Relaxed crystal structures

Ge2TeSe (P21/m), relaxed in r2SCAN+rVV10:
{"group": "P2_1/m", "cell": {"a": 6.716, "b": 3.895, "c": 8.308, "beta": 104.57}, "sites": [["Ge", "2e", 0.1107, 0.25, 0.1162], ["Ge", "2e", 0.6271, 0.75, 0.117], ["Se", "2e", 0.8376, 0.25, 0.2787], ["Te", "2e", 0.3424, 0.75, 0.3042]]}

Ge2TeSe (P21/c), relaxed in r2SCAN+rVV10:
{"group": "P2_1/a", "cell": {"a": 6.726, "b": 7.763, "c": 8.326, "beta": 104.55}, "sites": [["Ge", "4e", 0.1134, 0.6311, 0.1141], ["Ge", "4e", 0.1257, 0.1182, 0.1191], ["Se", "4e", 0.8363, 0.6297, 0.2772], ["Te", "4e", 0.8444, 0.1214, 0.3053]]}
